Relaxed surfaces of YAl3C3 (P63/mmc)

Miller indices refer to the conventional cell with roughly a = 3.4 Å, c = 17.3 Å. A slab's termination, or an adsorbate's site, needn't be the most stable one. Unless it was free, the lattice is the bulk crystal's, which may come from another functional.

A (0001) slab (6 Al, 6 C and 2 Y atoms), relaxed in r2SCAN+rVV10 with the first 6 atoms held:
14
Lattice="3.4166 0 0 -1.7083 2.9588 0 0 0 30.5512" pbc="T T F"
Al 1.708 0.986 12.277
C 1.708 0.986 14.276
Al 0 1.973 14.276
Al 1.708 0.986 16.275
C 0 1.973 16.978
Y 0 0 18.589
Al 0 1.973 7.712
C 1.708 0.986 8.151
Y 0 0 10.002
C 0 1.973 11.546
C 1.708 0.986 20.103
Al 0 1.973 20.931
C 0 1.973 22.923
Al 1.708 0.986 23.077

A (10-10) slab (24 Al, 24 C and 8 Y atoms), relaxed in r2SCAN+rVV10:
56
Lattice="3.4166 0 0 0 17.2502 0 0 0 28.1216" pbc="T T F"
C 1.708 4.313 7.768
Al 1.708 2.389 7.936
Al 1.708 6.236 7.936
C 0 1.555 8.634
C 0 7.07 8.634
Al 0 4.313 8.67
Y 1.708 8.759 9.547
Y 1.708 17.116 9.547
Al 0 2.274 10.607
Al 0 6.351 10.607
C 0 10.307 10.647
C 0 15.568 10.647
C 0 4.313 10.65
Al 0 12.938 10.76
C 1.708 1.536 11.539
C 1.708 7.089 11.539
Al 1.708 4.313 11.584
Al 1.708 10.936 11.609
C 1.708 12.938 11.632
Al 1.708 14.939 11.609
Y 0 8.658 12.57
Y 0 17.217 12.57
Al 1.708 2.294 13.53
C 1.708 4.313 13.544
Al 1.708 6.331 13.53
C 1.708 10.248 13.612
Al 1.708 12.938 13.619
C 1.708 15.627 13.612
C 0 1.623 14.51
Al 0 4.313 14.503
C 0 7.002 14.51
Al 0 10.92 14.592
C 0 12.938 14.577
Al 0 14.956 14.592
Y 1.708 0.033 15.552
Y 1.708 8.592 15.552
Al 0 2.311 16.513
C 0 4.313 16.49
Al 0 6.314 16.513
Al 0 12.938 16.538
C 0 10.162 16.583
C 0 15.714 16.583
Al 1.708 4.313 17.362
C 1.708 1.682 17.475
C 1.708 6.943 17.475
Al 1.708 10.899 17.514
C 1.708 12.938 17.471
Al 1.708 14.976 17.514
Y 0 0.134 18.575
Y 0 8.491 18.575
C 1.708 10.18 19.488
Al 1.708 12.938 19.452
C 1.708 15.695 19.488
Al 0 11.014 20.186
Al 0 14.861 20.186
C 0 12.938 20.354

A (10-11) slab (24 Al, 24 C and 8 Y atoms), relaxed in r2SCAN+rVV10 with the first 21 atoms held:
56
Lattice="3.4166 0 0 1.7083 17.5021 0 0 0 27.1548" pbc="T T F"
C 1.708 0.754 11.419
Al 1.708 3.417 11.876
C 3.417 9.421 11.906
Y 1.708 16.502 12.119
C 1.708 6.08 12.333
Al 3.417 12.084 12.362
C 3.417 14.747 12.819
Al 1.708 9.947 12.996
C 1.708 11.918 13.334
Al 1.708 1.113 13.482
Y 3.417 7.501 13.577
Al 1.708 13.888 13.672
C 1.708 3.083 13.82
Al 1.708 5.054 14.158
C 3.417 0.254 14.336
Al 3.417 2.917 14.793
C 1.708 8.921 14.822
Y 3.417 16.001 15.036
C 3.417 5.58 15.249
Al 1.708 11.584 15.279
C 1.708 14.247 15.735
Al 1.708 2.14 7.952
C 1.708 4.038 8.094
C 3.417 1.242 8.527
Al 1.708 5.886 8.545
Al 3.417 3.917 9.006
Y 3.417 16.922 9.124
C 1.708 10.253 9.295
C 3.417 6.505 9.423
Al 1.708 12.225 9.569
C 1.708 15.402 9.98
Al 3.417 10.437 10.128
C 3.417 12.502 10.43
Y 1.708 8.087 10.454
Al 3.417 1.59 10.589
Al 3.417 14.45 10.701
C 3.417 3.566 10.967
Al 3.417 5.555 11.268
Al 3.417 9.46 15.875
C 3.417 11.424 16.23
Al 3.417 0.555 16.301
Y 1.708 6.993 16.468
Al 3.417 13.401 16.573
C 3.417 2.562 16.826
Al 3.417 4.549 17.13
C 3.417 17.405 17.236
Al 1.708 1.943 17.53
C 3.417 8.431 17.806
Y 1.708 15.558 18.029
C 1.708 5.273 18.204
Al 3.417 10.964 18.152
C 3.417 13.867 18.645
Al 1.708 9.028 18.798
C 1.708 10.955 19.067
Al 1.708 12.866 19.172
Y 3.417 6.389 19.359

A (20-21) slab (42 Al, 42 C and 14 Y atoms), relaxed in r2SCAN+rVV10 with the first 43 atoms held:
98
Lattice="3.4166 0 0 1.7083 34.627 0 0 0 27.6793" pbc="T T F"
Y 1.708 25.528 11.629
C 3.417 15.245 11.737
Al 1.708 3.875 11.751
C 1.708 6.567 11.982
Al 3.417 19.155 12.072
C 3.417 21.147 12.243
Al 1.708 10.477 12.318
Al 3.417 23.138 12.414
Y 1.708 34.121 12.366
C 1.708 12.469 12.488
Al 1.708 14.461 12.659
C 3.417 27.048 12.749
C 1.708 18.37 12.995
Al 3.417 29.74 12.98
Y 3.417 8.088 13.103
Al 1.708 21.062 13.225
C 3.417 32.432 13.211
Al 1.708 1.715 13.546
C 1.708 23.755 13.456
C 1.708 3.707 13.717
Y 3.417 16.681 13.84
Al 1.708 27.664 13.792
Al 1.708 5.699 13.888
C 1.708 29.656 13.962
Al 1.708 31.648 14.133
C 1.708 9.608 14.223
C 3.417 0.931 14.469
Al 1.708 12.3 14.454
Y 3.417 25.275 14.577
Al 3.417 3.623 14.699
C 1.708 14.992 14.685
C 3.417 6.315 14.93
Al 1.708 18.902 15.02
C 1.708 20.894 15.191
Al 3.417 10.224 15.266
Y 3.417 33.868 15.314
C 3.417 12.216 15.437
Al 1.708 22.886 15.362
Al 3.417 14.208 15.607
C 1.708 26.795 15.697
C 3.417 18.118 15.943
Al 1.708 29.487 15.928
Y 1.708 7.835 16.051
Al 1.708 2.332 7.894
C 1.708 4.26 7.949
Al 1.708 6.123 8.328
C 3.417 1.577 8.591
Al 3.417 4.015 8.837
C 3.417 6.969 9.093
Al 1.708 19.465 9.423
C 1.708 21.388 9.371
Y 3.417 34.325 9.364
Al 1.708 23.282 9.704
Y 1.708 8.475 10.08
C 3.417 18.586 10.055
C 1.708 27.582 10.11
Al 1.708 29.557 10.21
Al 3.417 21.363 10.274
C 1.708 32.914 10.312
C 3.417 23.938 10.545
Al 3.417 1.969 10.646
C 3.417 3.983 10.828
Y 1.708 16.818 10.812
Al 3.417 27.825 10.874
Al 3.417 5.974 10.955
C 3.417 29.983 11.009
Al 3.417 31.958 11.09
C 3.417 10.027 11.32
C 1.708 1.215 11.532
Al 3.417 12.323 11.612
Al 3.417 21.046 16.074
C 1.708 32.271 16.254
Al 3.417 1.392 16.407
C 3.417 23.356 16.416
C 3.417 3.433 16.747
Al 3.417 27.398 16.704
Y 1.708 16.574 16.833
Al 3.417 5.433 16.886
C 3.417 29.43 16.872
Al 3.417 31.431 17.095
C 3.417 9.264 17.262
C 1.708 0.826 17.403
Al 3.417 12.187 17.419
Al 1.708 2.887 17.509
C 3.417 14.703 17.648
Y 1.708 24.888 17.577
C 1.708 6.227 17.904
Al 1.708 10.108 18.067
C 1.708 11.999 18.314
Al 1.708 13.94 18.324
Y 1.708 33.687 18.355
C 3.417 26.508 18.625
Al 3.417 29.201 18.833
Y 3.417 7.426 18.953
C 3.417 32.011 19.136
Al 1.708 27.252 19.406
C 1.708 29.157 19.739
Al 1.708 31.082 19.749
